Relaxed structures: amorphous Bi57Nb25Ti13Al5 oxide

A learned potential made each cell by melting and quenching, and DFT then relaxed it at 0 K.

A cell of the glass, with its volume free (Al2Bi21Nb9O67Ti5), relaxed in r2SCAN+rVV10:
104
Lattice="11.5623 0 0 0 11.5623 0 0 0 11.5623" pbc="T T T"
Bi 2.961 5.886 0.35
O 2.565 1.387 0.433
Nb 11.371 4.992 0.521
Bi 10.602 8.395 0.492
O 3.47 10.188 0.743
O 4.942 3.628 0.912
O 7.961 3.767 0.941
O 9.96 10.426 0.972
O 11.475 0.997 1.134
O 1.305 3.49 1.098
O 6.701 6.186 1.123
O 0.792 6.309 1.464
Nb 8.375 5.616 1.604
O 7.365 1.154 1.746
Al 1.385 1.781 1.835
O 9.111 7.578 1.847
Bi 9.282 2.23 1.879
Nb 5.813 2.257 1.874
Bi 5.591 8.013 1.952
O 10.331 4.398 2.078
O 3.754 7.012 2.064
O 0.239 8.971 2.352
Nb 3.574 10.813 2.441
O 4.472 1.113 2.567
O 1.864 0.207 2.74
O 5.394 10.198 2.837
Bi 11.228 10.936 2.965
Bi 1.497 7.491 3.326
O 6.239 3.162 3.421
O 8.282 5.69 3.44
O 0.848 2.35 3.463
O 2.806 9.368 3.47
Bi 0.112 4.382 4.025
Bi 4.828 4.814 4.033
O 5.794 7.339 3.984
O 9.01 0.912 4.073
Bi 9.242 7.63 4.126
O 11.066 6.682 4.265
Bi 5.926 0.104 4.51
O 10.637 9.716 4.838
O 3.895 11.241 4.82
O 9.943 3.51 4.913
O 3.976 3.136 5.198
O 3.047 5.952 5.202
Al 2.907 9.775 5.226
Bi 1.933 1.554 5.289
O 6.707 9.747 5.37
Nb 9.4 1.819 5.578
O 1.602 8.356 5.598
Nb 6.073 8.105 5.742
O 1.554 10.795 5.835
O 1.045 3.66 5.9
O 11.17 1.186 5.999
O 5.684 5.175 5.995
O 7.716 7.108 6.009
O 4.081 8.606 6.004
Ti 0.156 9.511 6.214
O 7.797 2.674 6.37
Ti 2.708 7.046 6.516
O 5.606 0.644 6.77
O 8.605 0.481 7.023
Bi 7.677 5.131 7.002
Bi 4.206 3.992 7.139
O 10.668 8.223 7.128
O 1.289 6.258 7.394
Nb 7.028 1.387 7.682
O 1.615 1.574 7.685
O 6.082 8.283 7.731
O 11.12 10.634 7.726
Bi 0.519 4.283 7.824
O 4.018 6.483 7.785
Nb 11.514 0.912 8.014
O 5.991 3.191 8.025
O 10.311 2.453 8.208
O 10.237 5.374 8.153
Bi 9.024 9.753 8.23
Bi 4.862 10.17 8.202
O 2.004 9.044 8.692
O 6.667 5.845 8.789
Bi 11.234 7.198 8.895
O 6.723 11.028 8.875
Ti 5.213 7.045 9.004
O 7.479 1.747 9.566
O 9.543 8.365 9.784
O 4.562 8.663 9.821
O 9.557 11.122 9.841
O 3.508 11.186 9.801
O 0.322 1.004 9.919
O 3.978 2.686 9.914
Bi 9.15 3.271 9.932
Bi 5.752 3.969 10.411
O 4.6 5.812 10.378
Nb 2.43 9.448 10.391
Bi 1.534 2.892 10.554
O 1.102 5.252 10.569
Ti 3.939 1.073 10.837
Bi 7.592 0.052 10.988
O 10.96 3.372 10.97
O 0.696 10.182 10.998
O 2.302 7.796 11.197
Ti 10.896 11.528 11.191
O 9.286 1.485 11.362
O 5.578 1.114 11.508
O 9.767 5.83 11.537

A cell of the glass, with its volume free (Al2Bi21Nb9O65Ti4), relaxed in r2SCAN+rVV10:
101
Lattice="11.6393 0 0 0 11.6393 0 0 0 11.6393" pbc="T T T"
O 7.55 4.343 0.063
O 0.76 11.379 0.14
O 3.524 11.41 0.086
Bi 0.287 3.761 0.178
Bi 11.623 9.163 0.155
O 6.287 7.103 0.388
Bi 5.118 5.277 0.537
O 3.637 6.931 0.523
O 4.606 2.587 0.715
Nb 3.152 1.466 0.822
O 2.012 4.775 0.985
Bi 9.353 6.327 1.096
Ti 1.937 6.668 1.065
Bi 7.811 0.325 1.176
O 10.249 2.015 1.365
O 1.442 2.126 1.398
O 1.579 8.623 1.494
O 10.758 4.643 1.749
O 10.475 10.293 1.695
O 8.096 8.115 1.857
Bi 0.069 0.404 2.184
O 10.549 7.712 2.25
O 5.95 0.352 2.263
Ti 6.413 7.541 2.397
O 5.765 5.749 2.524
O 5.29 8.962 2.532
Nb 9.455 3.261 2.641
Al 9.34 9.208 2.56
O 3.528 1.117 2.695
O 7.819 2.349 2.665
O 8.161 10.595 2.755
O 8.593 5.124 2.858
Bi 5.404 2.415 2.972
O 1.841 6.495 2.961
Bi 1.604 4.348 3.387
Bi 2.571 8.787 3.435
O 1.78 10.932 3.421
O 3.654 3.904 3.656
Bi 6.129 10.472 3.812
O 10.257 2.932 4.211
O 6.958 7.402 4.209
O 9.653 8.983 4.293
Ti 2.954 0.348 4.363
Bi 10.882 7.281 4.513
Bi 7.237 5.387 4.588
O 5.039 1.245 4.81
O 3.982 10.429 4.796
O 2.089 1.867 4.985
O 1.07 8.443 4.981
O 1.6 4.696 5.561
O 9.136 5.726 5.645
Bi 3.381 3.555 5.898
Bi 9.394 10.331 6.057
O 11.403 10.908 6.112
Al 5.926 0.963 6.301
O 7.553 1.565 6.374
O 2.393 11.401 6.411
Bi 10.535 4.313 6.472
O 10.488 8.372 6.641
O 5.883 10.839 6.605
Bi 0.736 1.133 6.902
O 5.551 5.214 6.889
Bi 0.928 9.163 7.024
Nb 4.045 10.494 6.966
O 3.626 8.798 7.1
O 4.792 1.549 7.455
O 2.293 2.631 7.602
O 9.042 3.561 7.831
O 10.736 5.791 7.95
O 9.858 0.798 8.03
O 8.719 9.722 8.042
Nb 8.313 1.832 8.08
Bi 8.91 7.488 8.143
O 1.215 7.417 8.54
Nb 5.663 4.959 8.649
O 7.143 0.396 8.921
O 3.751 11.008 8.899
O 0.897 11.55 8.909
O 6.734 3.128 8.977
O 0.249 2.58 9.134
O 7.533 5.509 9.12
O 4.202 3.759 9.227
Ti 1.973 3.171 9.261
Bi 5.104 1.711 9.495
Nb 0.13 6.379 9.483
O 4.993 6.416 9.631
O 7.048 8.605 9.582
Nb 7.797 10.385 9.739
O 1.376 4.859 9.75
O 10.227 7.633 9.796
Bi 10.795 0.904 10.119
O 8.867 2.215 10.116
Nb 8.451 4.125 10.14
Nb 2.322 11.062 10.187
O 1.953 9.34 10.382
O 2.563 1.824 10.483
O 10.121 4.859 10.523
O 9.409 10.712 10.575
Bi 5.183 8.296 10.68
O 6.758 10.645 11.321
O 0.483 6.737 11.47

A cell of the glass, with its volume free (AlBi20Nb9O64Ti5), relaxed in r2SCAN+rVV10:
99
Lattice="11.4844 0 0 0 11.4844 0 0 0 11.4844" pbc="T T T"
O 10.738 7.339 0.002
O 10.636 3.082 0.211
Bi 1.465 7.077 0.304
O 8.484 1.172 0.539
O 4.937 1.544 0.538
O 6.974 3.556 0.458
Nb 1.211 10.76 0.683
Bi 8.921 6.642 0.814
O 11.173 0.304 0.983
Al 10.081 1.658 1.06
O 4.044 4.199 1.095
O 0.548 9.184 1.218
O 2.114 2.172 1.392
O 4.183 7.061 1.53
Bi 4.301 9.262 1.535
O 6.775 10.04 1.515
O 2.69 11.091 1.846
Nb 3.776 2.365 1.9
Bi 0.261 4.033 2.021
O 9.994 5.382 2.14
O 6.671 1.77 2.519
Nb 4.087 5.515 2.644
O 2.035 5.763 2.604
O 8.853 7.964 2.551
Bi 8.699 10.05 2.646
O 10.291 2.25 2.729
Bi 7.579 3.759 2.86
O 5.967 5.294 2.879
O 3.629 3.67 3.449
O 4.095 1.065 3.504
O 3.472 9.285 3.654
O 10.888 11.118 4.014
Bi 2.404 11.202 4.008
O 0.098 4.839 4.289
Bi 6.184 1.033 4.415
O 1.158 1.907 4.357
O 7.559 10.282 4.44
Nb 10.847 1.347 4.499
Ti 1.697 5.804 4.484
O 3.826 6.257 4.486
Bi 9.981 6.458 4.458
O 6.454 3.233 4.786
O 8.929 2.031 4.915
O 8.47 4.89 4.863
O 1.116 7.341 5.066
O 5.693 8.403 5.492
Bi 3.171 2.794 5.653
Bi 5.721 5.71 5.741
O 8.376 7.694 5.681
Bi 3.62 8.503 5.671
O 2.154 4.752 5.993
O 3.7 10.852 6.001
Nb 8.19 3.336 6.052
Nb 7.453 9.17 6.109
O 10.963 1.335 6.449
O 10.493 6.049 6.599
O 4.555 4.081 6.788
Bi 0.099 3.903 6.913
O 7.216 1.917 7.028
O 8.736 10.179 7.072
O 6.903 4.442 7.326
O 9.351 3.812 7.403
O 4.589 6.645 7.438
O 6.25 10.861 7.424
O 4.714 1.631 7.453
O 1.998 2.55 7.49
Bi 0.537 7.253 7.63
Ti 4.458 11.297 7.594
O 6.823 8.304 7.911
O 1.336 9.616 7.878
Ti 5.841 3.006 8.066
Bi 0.765 0.967 8.202
Bi 8.741 5.993 8.226
Bi 7.971 0.306 8.307
Bi 3.27 5.078 8.409
O 4.124 9.198 8.407
O 0.547 5.203 8.645
O 10.156 7.772 8.563
O 3.136 0.01 8.907
Nb 5.48 7.673 8.998
O 11.301 2.71 9.055
Nb 2.471 9.699 9.336
O 4.855 3.962 9.451
O 6.763 2.261 9.591
O 6.723 6.346 9.591
O 1.247 8.016 9.825
O 9.558 5.13 10.033
O 3.991 6.538 9.984
Ti 11.106 4.181 10.207
Bi 10.552 9.046 10.19
O 1.061 10.905 10.268
O 6.837 11.321 10.344
O 5.618 8.667 10.722
O 8.528 8.869 11.026
Bi 5.499 5.236 11.119
Ti 6.982 9.757 11.217
O 2.876 9.447 11.321
O 0.861 5.005 11.366
Nb 6.771 1.769 11.452

A cell of the glass, with its volume free (Al2Bi21Nb9O67Ti5), relaxed in r2SCAN+rVV10:
104
Lattice="11.5188 0 0 0 11.5188 0 0 0 11.5188" pbc="T T T"
O 1.369 6.332 0.297
O 9.416 3.267 0.406
O 0.99 1.291 0.625
O 4.166 2.178 0.697
O 7.255 6.805 0.66
O 4.194 10.662 0.717
Nb 3.122 6.09 0.88
Bi 8.28 9.922 1.092
O 6.848 1.923 1.211
O 1.317 9.158 1.165
Nb 0.753 10.991 1.245
Nb 5.24 0.634 1.335
Bi 8.999 5.377 1.304
Bi 5.711 3.824 1.44
Bi 4.823 8.794 1.693
Bi 2.065 2.826 2.011
O 6.669 10.933 2.018
O 10.584 11.033 2.005
O 0.224 4.076 2.206
O 3.259 4.766 2.369
O 3.218 7.361 2.402
O 7.741 4.166 2.549
Bi 9.929 1.934 2.574
O 1.844 11.271 2.755
O 7.319 8.512 3.036
O 4.679 1.006 3.061
Bi 0.628 5.978 3.133
O 10.055 6.269 3.092
O 0.217 1.837 3.827
O 4.261 9.74 3.796
O 9.083 0.575 4.092
O 5.622 3.924 4.1
O 5.141 7.079 4.202
O 9.259 3.149 4.343
Bi 9.745 9.978 4.296
O 2.373 3.1 4.514
O 7.69 5.876 4.459
Bi 5.695 11.126 4.542
Nb 7.492 3.962 4.587
Nb 6.867 7.664 4.572
Bi 1.595 0.311 4.749
Bi 3.277 7.942 4.689
Ti 3.873 4.131 4.815
Al 0.634 3.194 4.941
O 0.373 4.913 5.034
O 11.435 7.823 5.105
O 0.013 10.493 5.294
O 8.745 8.116 5.419
O 3.176 5.677 5.498
Bi 9.844 6.217 5.473
O 7.006 2.185 5.66
O 6.442 9.255 5.667
Bi 9.156 1.473 6.081
O 4.303 0.116 6.223
O 8.905 10.754 6.213
O 0.207 2.39 6.415
O 4.239 3.396 6.394
O 8.241 4.352 6.424
Ti 0.529 8.688 6.577
O 2.031 9.891 6.64
O 6.475 6.732 6.681
O 4.132 8.252 6.799
O 1.58 7.338 7.19
Bi 7.993 9.148 7.265
Bi 5.521 2.088 7.38
Bi 2.027 5.329 7.386
Ti 3.153 10.984 7.487
O 9.154 6.497 7.703
Nb 5.135 7.165 7.821
O 2.068 0.84 7.948
O 10.783 8.649 7.91
Al 0.517 1.747 7.997
O 6.475 3.783 8.309
Nb 8.146 4.91 8.287
O 10.615 0.868 8.462
O 3.978 5.731 8.454
O 6.878 10.898 8.476
O 9.249 3.693 8.981
O 0.114 5.908 9.126
O 5.846 8.38 9.146
O 4.002 10.53 9.07
O 0.984 2.954 9.206
O 4.204 3.025 9.278
O 6.517 6.004 9.262
Ti 10.258 7.165 9.259
Bi 10.275 10.66 9.636
Ti 5.214 4.462 9.733
O 8.603 8.508 9.712
Nb 5.755 10.456 9.826
O 8.879 6.07 10.159
Bi 2.672 1.916 10.396
Nb 7.285 7.4 10.418
O 5.887 0.523 10.738
Bi 0.047 4.272 10.652
O 10.907 8.107 10.68
Bi 1.503 8.447 10.735
O 0.639 10.654 10.681
Bi 7.991 2.133 10.792
O 6.578 3.896 10.944
O 4.429 5.137 11.296
O 6.634 9.285 11.259
O 8.918 11.499 11.252
O 2.063 3.744 11.461
O 3.829 7.656 11.506

A cell of the glass, with its volume free (Al2Bi19Nb9O62Ti4), relaxed in r2SCAN+rVV10:
96
Lattice="11.2432 0 0 0 11.2432 0 0 0 11.2432" pbc="T T T"
O 8.17 3.261 0.136
O 5.062 0.279 0.197
O 7.561 7.983 0.244
Bi 0.302 8.517 0.38
O 3.103 2.051 0.517
O 2.321 4.567 0.626
O 0.911 10.953 0.636
O 10.688 6.642 0.77
Bi 3.061 6.671 0.796
O 5.097 7.541 1.032
O 0.411 2.557 1.085
Nb 10.819 0.891 1.231
Ti 7.352 4.302 1.505
O 5.577 3.848 1.672
O 9.044 5.005 1.923
Bi 3.49 11.207 1.861
O 9.019 1.005 1.996
O 10.416 9.221 2.064
Bi 8.974 7.347 2.177
O 1.773 8.675 2.242
Bi 11.108 4.888 2.284
Bi 6.903 10.379 2.293
Bi 3.679 3.517 2.414
O 3.639 5.902 2.747
O 4.896 9.873 2.765
O 6.882 5.837 2.949
O 4.468 1.452 2.968
O 0.089 0.296 3.1
Bi 5.38 7.458 3.208
O 7.573 3.274 3.324
O 7.316 8.669 3.428
Nb 0.794 9.779 3.415
O 10.595 6.599 3.571
O 10.495 3.316 3.842
O 6.793 0.489 3.898
Bi 8.846 1.697 4.108
O 2.395 10.386 4.238
Al 5.488 1.62 4.494
Nb 6.664 4.603 4.516
O 5.114 3.419 4.554
O 1.021 5.123 4.823
O 0.077 8.854 4.892
O 5.579 6.061 5.244
Ti 0.293 6.862 5.171
O 1.896 2.561 5.411
Bi 4.258 9.963 5.406
Nb 0.266 3.387 5.505
Bi 3.382 5.503 5.5
O 4.28 0.847 5.617
O 7.835 4.697 5.879
O 6.769 1.843 5.964
O 2.02 7.219 6.031
O 10.327 1.983 6.066
O 10.374 6.754 6.472
Bi 10.243 9.307 7.008
O 3.721 3.985 7.101
O 5.98 10.431 7.081
Bi 3.138 1.908 7.171
O 0.054 4.128 7.275
O 3.322 9.418 7.276
O 8.65 0.206 7.457
Nb 6.842 0.83 7.495
Bi 7.121 6.303 7.509
O 4.116 6.566 7.505
O 0.088 11.129 7.76
Ti 2.349 7.756 7.979
Bi 10.135 1.684 8.206
O 8.703 8.084 8.203
O 0.633 8.403 8.15
O 5.186 1.495 8.408
O 5.937 4.775 8.616
Bi 10.752 5.725 8.578
O 8.536 5.057 8.747
Nb 3.858 5.149 8.785
O 2.068 5.962 8.807
O 7.765 2.17 8.979
Bi 4.706 9.692 8.997
O 3.32 0.191 9.349
O 6.369 7.643 9.321
O 3.167 3.349 9.517
Bi 1.28 10.733 9.548
O 1.075 1.653 9.635
O 2.97 8.437 9.604
O 7.222 10.488 9.642
Ti 7.303 4.022 9.759
Nb 8.091 8.851 9.853
O 0.11 4.183 10.088
Nb 4.412 1.697 10.344
O 4.452 5.952 10.428
O 9.792 9.264 10.433
O 5.783 2.866 10.5
Nb 1.49 3.208 10.723
O 9.897 0.822 10.751
Al 6.087 6.878 10.937
Bi 7.788 1.148 11.017
O 6.988 5.366 11.144

A cell of the glass, with its volume free (Al2Bi21Nb9O67Ti5), relaxed in r2SCAN+rVV10:
104
Lattice="11.8738 0 0 0 11.8738 0 0 0 11.8738" pbc="T T T"
O 6.492 5.137 0.348
O 2.139 9.569 0.638
Ti 8.48 8.863 0.709
O 2.723 2.886 0.886
Bi 5.845 11.74 1.019
Bi 7.815 3.643 1.127
Bi 5.106 6.667 1.077
O 8.398 10.543 1.068
O 9.373 5.621 1.35
O 7.054 7.973 1.411
O 5.583 2.673 1.514
Bi 2.195 4.941 1.457
Ti 1.245 8.159 1.609
O 3.755 0.044 1.766
O 11.662 6.852 1.766
O 2.615 7.288 2.319
O 9.524 8.431 2.346
Bi 2.385 1.518 2.52
O 4.128 5.018 2.469
O 5.512 10.022 2.665
Nb 9.866 6.536 2.872
Bi 3.42 10.121 2.942
O 6.91 4.38 3.015
O 0.6 9.302 2.953
Bi 10.366 10.458 2.982
Ti 5.322 3.22 3.214
Bi 7.03 8.69 3.533
O 3.675 2.633 3.663
O 1.697 4.815 3.704
O 8.219 6.592 3.741
O 6.462 1.76 3.869
O 5.627 6.976 3.866
O 9.4 1.678 3.961
O 10.824 5.37 3.989
O 8.246 10.998 3.984
O 0.407 2.531 4.238
Al 6.781 5.591 4.281
O 3.635 0.06 4.365
Bi 3.623 6.03 4.461
O 11.516 11.727 4.474
Nb 7.861 0.798 4.647
O 10.556 9.141 4.638
Ti 0.295 4.36 4.779
O 5.239 4.55 4.883
O 2.455 9.57 4.958
Nb 0.717 9.073 5.079
Nb 10.999 1.494 5.197
O 0.89 7.32 5.488
O 7.549 5.227 5.841
Nb 4.359 0.174 6.006
O 10.644 3.394 5.989
O 7.259 8.488 6.087
O 4.977 10.19 6.13
O 6.597 0.453 6.219
O 9.772 7.106 6.243
O 9.088 0.931 6.299
O 1.065 4.787 6.395
O 4.367 2.025 6.5
Bi 9.37 9.177 6.592
O 4.524 7.259 6.743
O 0.269 9.854 6.799
O 11.763 1.136 6.941
Bi 5.876 3.611 6.893
Nb 5.626 8.658 6.999
Nb 8.766 5.807 7.152
O 2.906 11.776 7.166
O 4.129 4.518 7.619
Bi 0.619 6.46 7.663
Bi 2.556 3.15 7.813
Nb 7.911 0.684 7.86
O 8.634 3.927 7.941
Bi 10.652 3.247 8.114
O 10.634 5.475 8.149
Bi 0.952 11.412 8.05
O 7.612 6.711 8.217
O 8.049 10.858 8.461
O 6.529 1.749 8.598
O 9.957 8.467 8.561
O 5.638 9.195 8.773
O 9.095 1.633 9.036
O 1.878 5.068 8.98
Bi 4.454 0.087 9.535
O 3.452 2.111 9.459
O 6.45 4.429 9.463
Bi 3.788 6.155 9.468
O 2.673 8.026 9.476
Ti 7.751 3.047 9.788
O 0.24 9.773 9.913
O 2.651 10.87 9.929
Bi 9.725 9.897 9.992
Bi 7.522 6.069 10.422
Al 6.106 9.02 10.445
Nb 1.854 9.267 10.619
O 7.836 8.906 10.719
O 8.874 4.114 10.772
O 5.628 7.337 10.788
O 6.993 2.324 11.256
O 5.386 10.357 11.293
O 4.615 0.933 11.426
Bi 4.629 3.049 11.371
O 3.578 5.6 11.636
Bi 11.062 6.49 11.599
O 1.042 7.57 11.585
O 10.148 8.376 11.607
